Relaxed structures from a DFT study of Zn on Rh's site at the 1/2⟨110⟩ 60° dislocation in Rh (Fm-3m)

They can include metastable forms and reference structures, such as a clean host or a free molecule. Learned potentials proposed many of the starting structures, and made any amorphous part.

The defect in the dipole's cell (Rh629Zn), relaxed in PBEsol with the first 420 atoms held:
630
Lattice="40.6923 0 -0.6684 1.2043 26.2167 0.6924 0 0 8.0214" pbc="T T T"
Rh 39.639 9.877 -0.299
Rh 25.884 3.016 -0.175
Rh 21.156 3.115 -0.21
Rh 22.783 5.244 -0.15
Rh 38.204 7.618 -0.202
Rh 35.098 9.699 -0.171
Rh 36.579 11.949 -0.233
Rh 33.828 0.95 -0.06
Rh 30.61 3.037 -0.112
Rh 35.337 3.162 -0.056
Rh 27.461 5.187 -0.125
Rh 32.133 5.243 -0.098
Rh 36.815 5.379 -0.078
Rh 24.398 7.395 -0.107
Rh 29.011 7.377 -0.102
Rh 19.806 7.525 -0.113
Rh 33.62 7.463 -0.122
Rh 38.6 1.124 0.007
Rh 40.088 3.338 0.003
Rh 2.021 7.829 0.24
Rh 0.868 5.543 0.703
Rh 36.815 22.917 0.705
Rh 38.303 25.131 0.701
Rh 2.701 1.299 0.774
Rh 40.088 20.876 0.786
Rh 41.566 23.092 0.764
Rh 7.524 1.367 0.937
Rh 4.237 3.482 0.891
Rh 40.325 14.306 0.942
Rh 38.699 18.637 0.91
Rh 17.13 1.117 1.041
Rh 12.33 1.321 1.006
Rh 9.119 3.534 1.036
Rh 40.47 7.722 1.049
Rh 38.845 12.043 1.031
Rh 37.264 16.377 1.008
Rh 23.523 3.05 1.142
Rh 18.78 3.206 1.115
Rh 13.991 3.427 1.091
Rh 5.761 5.64 1.101
Rh 37.373 9.78 1.11
Rh 35.793 14.118 1.095
Rh 31.446 0.884 1.229
Rh 28.246 3.013 1.191
Rh 25.124 5.201 1.198
Rh 29.797 5.202 1.227
Rh 20.435 5.313 1.179
Rh 34.471 5.305 1.249
Rh 15.682 5.508 1.171
Rh 10.679 5.668 1.161
Rh 22.096 7.448 1.227
Rh 26.704 7.371 1.234
Rh 31.317 7.41 1.23
Rh 35.918 7.533 1.186
Rh 17.535 7.624 1.223
Rh 13.092 7.872 1.235
Rh 32.817 9.634 1.207
Rh 34.31 11.87 1.167
Rh 36.211 1.033 1.312
Rh 32.972 3.09 1.255
Rh 37.709 3.246 1.306
Rh 39.172 5.462 1.281
Rh 8.712 7.89 1.279
Rh 14.644 9.988 1.295
Rh 10.167 10.113 1.344
Rh 16.198 12.118 1.341
Rh 4.257 7.856 1.431
Rh 5.706 10.07 1.444
Rh 7.198 12.293 1.428
Rh 11.697 12.292 1.371
Rh 13.247 14.443 1.402
Rh 8.709 14.504 1.432
Rh 2.382 25.305 1.436
Rh 2.685 12.212 1.54
Rh 4.172 14.444 1.496
Rh 1.112 16.556 1.548
Rh 5.676 16.668 1.478
Rh 10.244 16.691 1.451
Rh 2.59 18.792 1.498
Rh 7.199 18.879 1.478
Rh 11.812 18.861 1.483
Rh 4.077 21.012 1.474
Rh 13.427 21.012 1.526
Rh 8.749 21.069 1.501
Rh 5.6 23.218 1.488
Rh 7.151 25.407 1.544
Rh 1.209 9.975 1.613
Rh 15.054 23.141 1.586
Rh 10.326 23.24 1.551
Rh 11.919 25.398 1.622
Rh 16.687 25.248 1.658
Rh 35.906 25.035 1.999
Rh 0.304 1.219 2.051
Rh 1.797 3.434 2.077
Rh 37.731 20.793 2.1
Rh 39.194 23.009 2.075
Rh 40.692 25.222 2.07
Rh 5.11 1.342 2.204
Rh 40.986 18.722 2.196
Rh 9.931 1.367 2.315
Rh 6.673 3.512 2.323
Rh 3.327 5.594 2.303
Rh 41.111 12.137 2.288
Rh 39.531 16.474 2.272
Rh 36.434 18.532 2.334
Rh 14.732 1.227 2.363
Rh 16.392 3.313 2.441
Rh 11.568 3.517 2.406
Rh 39.639 9.877 2.374
Rh 36.579 11.949 2.441
Rh 38.059 14.212 2.351
Rh 25.884 3.016 2.499
Rh 21.156 3.115 2.464
Rh 22.783 5.244 2.524
Rh 27.461 5.187 2.549
Rh 18.073 5.403 2.511
Rh 13.223 5.612 2.504
Rh 8.193 5.663 2.482
Rh 38.204 7.618 2.472
Rh 35.098 9.699 2.502
Rh 33.828 0.95 2.613
Rh 30.61 3.037 2.562
Rh 35.337 3.162 2.617
Rh 32.133 5.243 2.576
Rh 36.815 5.379 2.596
Rh 24.398 7.395 2.567
Rh 29.011 7.377 2.572
Rh 19.806 7.525 2.561
Rh 33.62 7.463 2.552
Rh 15.296 7.746 2.563
Rh 10.905 7.923 2.589
Rh 16.886 9.868 2.619
Rh 38.6 1.124 2.681
Rh 40.088 3.338 2.677
Rh 6.492 7.859 2.666
Rh 7.936 10.096 2.723
Rh 12.404 10.082 2.652
Rh 13.949 12.223 2.691
Rh 9.446 12.31 2.731
Rh 4.946 12.263 2.812
Rh 6.442 14.485 2.795
Rh 10.978 14.492 2.751
Rh 3.393 16.621 2.843
Rh 7.96 16.694 2.798
Rh 12.528 16.655 2.783
Rh 4.893 18.845 2.82
Rh 14.114 18.809 2.823
Rh 9.506 18.885 2.816
Rh 1.739 20.95 2.801
Rh 6.413 21.054 2.822
Rh 3.238 23.165 2.794
Rh 4.764 25.371 2.82
Rh 2.021 7.829 2.913
Rh 3.464 10.04 2.855
Rh 1.901 14.385 2.884
Rh 11.086 21.055 2.852
Rh 7.963 23.243 2.859
Rh 12.687 23.206 2.908
Rh 9.538 25.418 2.928
Rh 14.3 25.339 2.979
Rh 2.701 1.299 3.447
Rh 0.868 5.543 3.376
Rh 36.815 22.917 3.379
Rh 41.566 23.092 3.438
Rh 38.303 25.131 3.375
Rh 40.088 20.876 3.459
Rh 7.524 1.367 3.611
Rh 4.237 3.482 3.565
Rh 40.325 14.306 3.616
Rh 38.699 18.637 3.584
Rh 17.13 1.117 3.714
Rh 12.33 1.321 3.679
Rh 9.119 3.534 3.71
Rh 40.47 7.722 3.722
Rh 38.845 12.043 3.705
Rh 37.264 16.377 3.682
Rh 23.523 3.05 3.816
Rh 18.78 3.206 3.788
Rh 13.991 3.427 3.765
Rh 15.682 5.508 3.845
Rh 5.761 5.64 3.775
Rh 10.679 5.668 3.835
Rh 37.373 9.78 3.784
Rh 34.31 11.87 3.84
Rh 35.793 14.118 3.769
Rh 31.446 0.884 3.903
Rh 28.247 3.013 3.864
Rh 32.972 3.09 3.929
Rh 25.124 5.201 3.871
Rh 29.797 5.202 3.901
Rh 20.435 5.313 3.852
Rh 34.471 5.305 3.923
Rh 22.096 7.448 3.901
Rh 26.704 7.371 3.908
Rh 31.317 7.41 3.904
Rh 35.918 7.533 3.86
Rh 17.535 7.624 3.897
Rh 13.092 7.872 3.909
Rh 32.817 9.634 3.881
Rh 36.211 1.033 3.985
Rh 37.709 3.246 3.98
Rh 39.172 5.462 3.955
Rh 8.712 7.89 3.953
Rh 14.644 9.988 3.969
Rh 10.167 10.113 4.018
Rh 16.198 12.118 4.015
Rh 11.697 12.292 4.044
Rh 4.257 7.856 4.105
Rh 5.706 10.07 4.117
Rh 7.198 12.293 4.102
Rh 13.247 14.443 4.076
Rh 8.709 14.504 4.106
Rh 10.244 16.691 4.125
Rh 4.077 21.012 4.148
Rh 2.382 25.305 4.11
Rh 2.685 12.212 4.213
Rh 4.172 14.444 4.17
Rh 1.112 16.556 4.222
Rh 5.676 16.668 4.152
Rh 2.59 18.792 4.172
Rh 7.199 18.879 4.152
Rh 11.812 18.861 4.156
Rh 13.427 21.012 4.2
Rh 8.749 21.069 4.175
Rh 5.6 23.218 4.161
Rh 10.326 23.24 4.225
Rh 7.151 25.407 4.217
Rh 1.209 9.975 4.286
Rh 15.054 23.141 4.26
Rh 16.687 25.248 4.332
Rh 11.919 25.398 4.295
Rh 0.304 1.219 4.725
Rh 39.194 23.009 4.749
Rh 35.906 25.035 4.672
Rh 40.692 25.222 4.744
Rh 1.797 3.434 4.751
Rh 37.731 20.793 4.774
Rh 5.11 1.342 4.877
Rh 39.531 16.474 4.946
Rh 40.986 18.722 4.87
Rh 14.732 1.227 5.036
Rh 9.931 1.367 4.989
Rh 6.672 3.512 4.996
Rh 3.327 5.594 4.977
Rh 39.639 9.877 5.048
Rh 41.111 12.137 4.962
Rh 38.059 14.212 5.025
Rh 36.434 18.532 5.008
Rh 21.156 3.115 5.138
Rh 16.392 3.313 5.115
Rh 11.568 3.517 5.079
Rh 38.204 7.618 5.146
Rh 36.579 11.949 5.114
Rh 25.884 3.016 5.173
Rh 30.61 3.037 5.236
Rh 22.783 5.244 5.198
Rh 27.461 5.187 5.223
Rh 32.133 5.243 5.25
Rh 18.073 5.403 5.184
Rh 13.223 5.612 5.177
Rh 8.193 5.663 5.156
Rh 24.398 7.395 5.241
Rh 29.011 7.377 5.246
Rh 19.806 7.525 5.234
Rh 33.62 7.463 5.226
Rh 15.296 7.746 5.237
Rh 35.098 9.699 5.176
Rh 33.828 0.95 5.287
Rh 35.337 3.162 5.291
Rh 40.088 3.338 5.35
Rh 36.815 5.379 5.27
Rh 6.492 7.859 5.34
Rh 10.905 7.923 5.263
Rh 16.886 9.868 5.293
Rh 12.404 10.082 5.325
Rh 38.6 1.124 5.354
Rh 7.936 10.096 5.397
Rh 13.949 12.223 5.365
Rh 9.446 12.31 5.404
Rh 10.978 14.492 5.425
Rh 3.464 10.04 5.529
Rh 4.946 12.263 5.486
Rh 6.442 14.485 5.469
Rh 3.393 16.621 5.517
Rh 7.96 16.694 5.472
Rh 12.528 16.655 5.456
Rh 4.893 18.845 5.494
Rh 14.114 18.809 5.497
Rh 9.506 18.885 5.49
Rh 1.739 20.95 5.475
Rh 6.413 21.054 5.496
Rh 11.086 21.055 5.526
Rh 3.238 23.165 5.468
Rh 7.963 23.243 5.533
Rh 4.764 25.371 5.494
Rh 2.021 7.829 5.587
Rh 1.901 14.385 5.557
Rh 12.687 23.206 5.582
Rh 9.538 25.418 5.602
Rh 14.3 25.339 5.653
Rh 0.868 5.543 6.05
Rh 38.303 25.131 6.049
Rh 2.701 1.299 6.121
Rh 40.088 20.876 6.133
Rh 36.815 22.917 6.052
Rh 41.566 23.092 6.112
Rh 4.237 3.482 6.239
Rh 7.524 1.367 6.284
Rh 40.325 14.306 6.29
Rh 38.699 18.637 6.258
Rh 17.13 1.117 6.388
Rh 12.33 1.321 6.353
Rh 13.991 3.427 6.438
Rh 9.119 3.534 6.383
Rh 5.761 5.64 6.449
Rh 40.47 7.722 6.396
Rh 38.845 12.043 6.378
Rh 35.793 14.118 6.442
Rh 37.264 16.377 6.356
Rh 23.523 3.05 6.489
Rh 28.247 3.013 6.538
Rh 18.78 3.206 6.462
Rh 25.124 5.201 6.545
Rh 20.435 5.313 6.526
Rh 15.682 5.508 6.518
Rh 10.679 5.668 6.509
Rh 35.918 7.533 6.533
Rh 37.373 9.78 6.457
Rh 34.31 11.87 6.514
Rh 31.446 0.884 6.576
Rh 32.972 3.09 6.603
Rh 29.797 5.202 6.575
Rh 34.471 5.305 6.596
Rh 39.172 5.462 6.629
Rh 22.096 7.448 6.574
Rh 26.704 7.371 6.581
Rh 31.317 7.41 6.577
Rh 17.535 7.624 6.571
Rh 8.712 7.89 6.627
Rh 13.092 7.872 6.583
Rh 32.817 9.634 6.554
Rh 14.644 9.988 6.643
Rh 36.211 1.033 6.659
Rh 37.709 3.246 6.654
Rh 10.167 10.113 6.691
Rh 16.198 12.118 6.689
Rh 11.697 12.292 6.718
Rh 4.257 7.856 6.778
Rh 5.706 10.071 6.791
Rh 7.198 12.293 6.775
Rh 4.172 14.444 6.843
Rh 13.247 14.443 6.75
Rh 8.709 14.504 6.78
Rh 5.676 16.668 6.826
Rh 10.244 16.691 6.799
Rh 2.59 18.792 6.846
Rh 7.199 18.879 6.826
Rh 11.812 18.861 6.83
Rh 4.077 21.012 6.821
Rh 8.749 21.069 6.848
Rh 5.6 23.218 6.835
Rh 2.382 25.305 6.784
Rh 2.685 12.212 6.887
Rh 1.112 16.556 6.895
Rh 13.427 21.012 6.874
Rh 15.054 23.141 6.934
Rh 10.326 23.24 6.898
Rh 7.151 25.407 6.891
Rh 1.209 9.975 6.96
Rh 16.687 25.248 7.006
Rh 11.919 25.398 6.969
Rh 35.906 25.035 7.346
Rh 0.304 1.219 7.398
Rh 1.797 3.434 7.424
Rh 37.731 20.793 7.447
Rh 39.194 23.009 7.422
Rh 40.692 25.222 7.417
Rh 40.986 18.722 7.544
Rh 5.11 1.342 7.551
Rh 41.111 12.137 7.635
Rh 39.531 16.474 7.62
Rh 14.732 1.227 7.71
Rh 9.931 1.367 7.662
Rh 6.672 3.512 7.67
Rh 3.327 5.594 7.651
Rh 38.059 14.212 7.698
Rh 36.434 18.532 7.681
Rh 16.392 3.313 7.788
Rh 11.568 3.517 7.753
Rh 8.193 5.663 7.829
Rh 18.073 5.403 7.858
Rh 13.223 5.612 7.851
Rh 15.296 7.746 7.911
Rh 10.905 7.924 7.936
Rh 6.492 7.859 8.014
Rh 16.886 9.868 7.967
Rh 12.404 10.082 7.999
Rh 13.949 12.223 8.038
Rh 7.936 10.096 8.07
Rh 9.446 12.31 8.078
Rh 6.442 14.485 8.143
Rh 10.978 14.492 8.1
Rh 7.96 16.694 8.146
Rh 12.528 16.655 8.131
Rh 1.739 20.95 8.149
Rh 3.238 23.165 8.142
Rh 3.464 10.04 8.202
Rh 4.946 12.263 8.16
Rh 1.901 14.385 8.232
Rh 3.393 16.621 8.191
Rh 4.893 18.845 8.168
Rh 14.114 18.809 8.171
Rh 9.506 18.885 8.164
Rh 6.413 21.054 8.171
Rh 11.086 21.055 8.2
Rh 7.963 23.243 8.207
Rh 4.764 25.371 8.168
Rh 12.687 23.206 8.256
Rh 14.3 25.339 8.327
Rh 9.538 25.418 8.276
Rh 19.524 1.008 -0.281
Rh 29.06 0.848 -0.166
Rh 24.291 0.858 -0.242
Rh 33.526 14.042 -0.163
Rh 25.966 9.563 -0.076
Rh 30.534 9.587 -0.103
Rh 21.405 9.665 -0.067
Rh 27.503 11.745 -0.058
Rh 32.039 11.811 -0.12
Rh 29.012 13.963 -0.052
Rh 22.963 11.805 -0.025
Rh 24.515 13.958 0.006
Rh 26.035 16.137 0.031
Rh 23.149 18.381 0.149
Rh 27.475 18.374 0.095
Rh 25.545 20.587 0.237
Rh 30.45 20.615 0.284
Rh 27.099 22.726 0.347
Rh 22.223 22.826 0.289
Rh 23.881 24.932 0.376
Rh 28.688 24.89 0.444
Rh 31.974 22.773 0.493
Rh 33.51 24.956 0.604
Rh 35.341 20.711 0.677
Rh 26.673 0.838 1.125
Rh 21.911 0.916 1.074
Rh 34.185 18.426 1.139
Rh 31.265 13.993 1.237
Rh 32.744 16.215 1.195
Rh 23.683 9.597 1.267
Rh 28.251 9.561 1.252
Rh 19.139 9.757 1.275
Rh 25.232 11.755 1.297
Rh 29.769 11.771 1.254
Rh 20.7 11.894 1.321
Rh 26.767 13.937 1.318
Rh 28.268 16.163 1.327
Rh 22.263 14.03 1.359
Rh 17.766 14.255 1.384
Rh 23.811 16.17 1.398
Rh 19.33 16.387 1.43
Rh 14.808 16.591 1.443
Rh 29.712 18.394 1.38
Rh 25.303 18.321 1.499
Rh 20.925 18.509 1.483
Rh 16.413 18.732 1.491
Rh 18.137 20.853 1.541
Rh 22.983 20.642 1.554
Rh 28.01 20.592 1.577
Rh 19.82 22.942 1.611
Rh 24.643 22.733 1.652
Rh 29.537 22.743 1.735
Rh 26.28 24.888 1.741
Rh 21.479 25.029 1.691
Rh 32.882 20.659 1.758
Rh 31.1 24.912 1.851
Rh 34.412 22.82 1.975
Rh 24.29 0.857 2.431
Rh 19.524 1.008 2.393
Rh 35 16.28 2.438
Rh 29.059 0.848 2.508
Rh 33.526 14.043 2.511
Rh 25.967 9.561 2.598
Rh 30.535 9.588 2.571
Rh 21.405 9.665 2.607
Rh 22.963 11.809 2.647
Rh 27.499 11.759 2.616
Rh 32.039 11.811 2.554
Rh 29.015 13.963 2.622
Rh 30.502 16.181 2.606
Rh 31.933 18.399 2.627
Rh 18.446 12.002 2.667
Rh 24.514 13.955 2.68
Rh 20.015 14.138 2.71
Rh 15.512 14.361 2.73
Rh 26.049 16.124 2.705
Rh 21.57 16.266 2.757
Rh 17.077 16.502 2.776
Rh 23.117 18.384 2.82
Rh 27.502 18.361 2.773
Rh 18.7 18.633 2.829
Rh 25.525 20.581 2.909
Rh 20.53 20.748 2.882
Rh 15.776 20.943 2.872
Rh 17.431 23.05 2.936
Rh 30.443 20.615 2.956
Rh 27.09 22.72 3.022
Rh 22.218 22.828 2.964
Rh 23.883 24.927 3.05
Rh 19.081 25.139 3.01
Rh 28.686 24.888 3.119
Rh 31.973 22.77 3.167
Rh 33.508 24.955 3.278
Rh 35.342 20.711 3.35
Rh 21.911 0.916 3.748
Rh 26.673 0.838 3.798
Rh 34.185 18.427 3.81
Rh 23.683 9.597 3.94
Rh 28.251 9.562 3.924
Rh 19.139 9.758 3.949
Rh 29.769 11.771 3.928
Rh 31.265 13.992 3.913
Rh 32.743 16.215 3.869
Rh 25.232 11.755 3.972
Rh 20.699 11.894 3.993
Rh 26.767 13.935 3.992
Rh 22.262 14.03 4.034
Rh 28.272 16.161 4.003
Rh 17.766 14.255 4.058
Rh 23.811 16.168 4.077
Rh 19.329 16.387 4.107
Rh 14.808 16.59 4.116
Rh 25.312 18.301 4.103
Rh 29.711 18.397 4.068
Rh 20.928 18.512 4.173
Rh 16.412 18.732 4.163
Rh 22.978 20.643 4.222
Rh 18.139 20.853 4.215
Rh 28.004 20.59 4.251
Rh 24.643 22.735 4.327
Rh 19.82 22.942 4.285
Rh 32.886 20.661 4.433
Rh 29.534 22.74 4.408
Rh 26.279 24.886 4.415
Rh 21.48 25.028 4.364
Rh 31.099 24.911 4.525
Rh 34.414 22.821 4.649
Rh 24.291 0.857 5.105
Rh 19.524 1.008 5.067
Rh 35 16.281 5.112
Rh 29.057 0.847 5.182
Rh 30.534 9.587 5.245
Rh 32.039 11.811 5.227
Rh 33.526 14.042 5.184
Rh 25.966 9.563 5.272
Rh 21.404 9.666 5.282
Rh 27.503 11.746 5.292
Rh 22.964 11.806 5.319
Rh 18.447 12.003 5.341
Rh 29.012 13.962 5.297
Rh 30.5 16.184 5.282
Rh 31.948 18.398 5.298
Rh 24.514 13.957 5.353
Rh 20.014 14.14 5.383
Rh 15.511 14.361 5.404
Rh 26.043 16.133 5.378
Rh 21.577 16.271 5.433
Rh 17.076 16.5 5.45
Rh 23.164 18.383 5.493
Rh 27.472 18.374 5.462
Rh 18.683 18.633 5.504
Rh 15.776 20.942 5.545
Rh 25.508 20.57 5.575
Rh 30.449 20.614 5.63
Rh 20.527 20.748 5.557
Rh 22.223 22.826 5.639
Rh 17.431 23.05 5.61
Rh 27.086 22.718 5.698
Rh 23.881 24.932 5.725
Rh 19.081 25.139 5.684
Rh 31.974 22.772 5.84
Rh 28.685 24.886 5.792
Rh 35.343 20.711 6.024
Rh 33.509 24.955 5.952
Rh 21.911 0.915 6.421
Rh 26.672 0.837 6.472
Rh 32.743 16.214 6.543
Rh 34.186 18.426 6.486
Rh 23.683 9.598 6.614
Rh 28.251 9.559 6.599
Rh 19.139 9.758 6.622
Rh 25.233 11.762 6.646
Rh 29.769 11.77 6.602
Rh 31.265 13.992 6.586
Rh 20.703 11.901 6.668
Rh 26.764 13.941 6.667
Rh 22.259 14.021 6.707
Rh 17.767 14.256 6.732
Rh 23.809 16.143 6.745
Rh 28.262 16.164 6.677
Rh 29.703 18.401 6.737
Rh 19.334 16.391 6.779
Rh 14.807 16.59 6.79
Zn 25.304 18.348 6.824
Rh 20.943 18.514 6.835
Rh 16.409 18.732 6.837
Rh 22.991 20.633 6.901
Rh 28.017 20.595 6.925
Rh 18.138 20.853 6.889
Rh 24.648 22.725 7
Rh 19.82 22.942 6.959
Rh 21.48 25.028 7.038
Rh 32.885 20.661 7.106
Rh 29.54 22.743 7.082
Rh 26.278 24.888 7.089
Rh 31.101 24.913 7.199
Rh 34.414 22.821 7.323
Rh 35.001 16.28 7.786
Rh 18.446 12.002 8.014
Rh 30.499 16.185 7.953
Rh 31.949 18.397 7.967
Rh 20.014 14.14 8.058
Rh 15.512 14.361 8.078
Rh 21.577 16.269 8.102
Rh 17.076 16.5 8.123
Rh 18.685 18.633 8.173
Rh 20.529 20.747 8.23
Rh 15.776 20.942 8.22
Rh 17.431 23.05 8.284
Rh 19.081 25.139 8.358
